Crystal record: SrPt2SbGe (P4/nmm)

This crystal was modelled from SrPt2SnGe (P4/nmm; itself a constructed crystal) by replacing Sn by Sb.

Structure relaxed by r2SCAN in our DFT code. Relaxed separately: the machine-learned potential PET-OMAD-S.

Computing times, on virtual CPUs of a shared AMD EPYC server
Method | k-points | One run
r2SCAN (our DFT code) | 7×7×3 | 52 s on 1 CPU
r2SCAN (VASP) | 7×7×3 | not given
HLE17 (VASP) | 7×7×3 | not given
r2SCAN+SOC (our DFT code) | 7×7×3 | 60 s on 2 CPUs
HSE06 (our DFT code) | 7×7×3 | 1.7 min on 6 CPUs
HSE12s+SOC (our DFT code) | 7×7×3 | 3.6 min on 16 CPUs
PET-OMAD-S | n/a | under 1 s on 1 CPU
One run is the wall time to compute the 10-atom cell from scratch, at fixed geometry with those k-points, plus any analysis of its bands, orbitals and charges, which differs between methods.

A machine-learned potential finds that this structure, once disturbed, distorts and gains at least 11 meV per atom. The density of states is a broadened average over interpolated bands, and can be 20% or more from the value at the Fermi level itself.

{"space_group": "P4/nmm (No. 129, origin choice 1)", "abc_angstrom": [4.618, 4.618, 10.1], "angles": [90, 90, 90], "sites": [["Ge", "2c", 0, 0.5, 0.1102], ["Sr", "2c", 0.5, 0, 0.2376], ["Sb", "2b", 0, 0, 0.5], ["Pt", "2a", 0, 0, 0], ["Pt", "2c", 0, 0.5, 0.3562]]}

Formation energy (eV/atom): r2SCAN gives −0.822, PET-OMAD-S gives −0.763
Volume per atom (Å³): r2SCAN gives 21.54, PET-OMAD-S gives 21.08
Density of states at E_F (states/eV per atom): r2SCAN gives 0.44

It has no band gap in r2SCAN. It has none in HSE06 or HSE12s+SOC either.

At 0 K, PBEsol in our DFT code finds it unstable, with imaginary vibration at the zone centre (down to 52i cm⁻¹).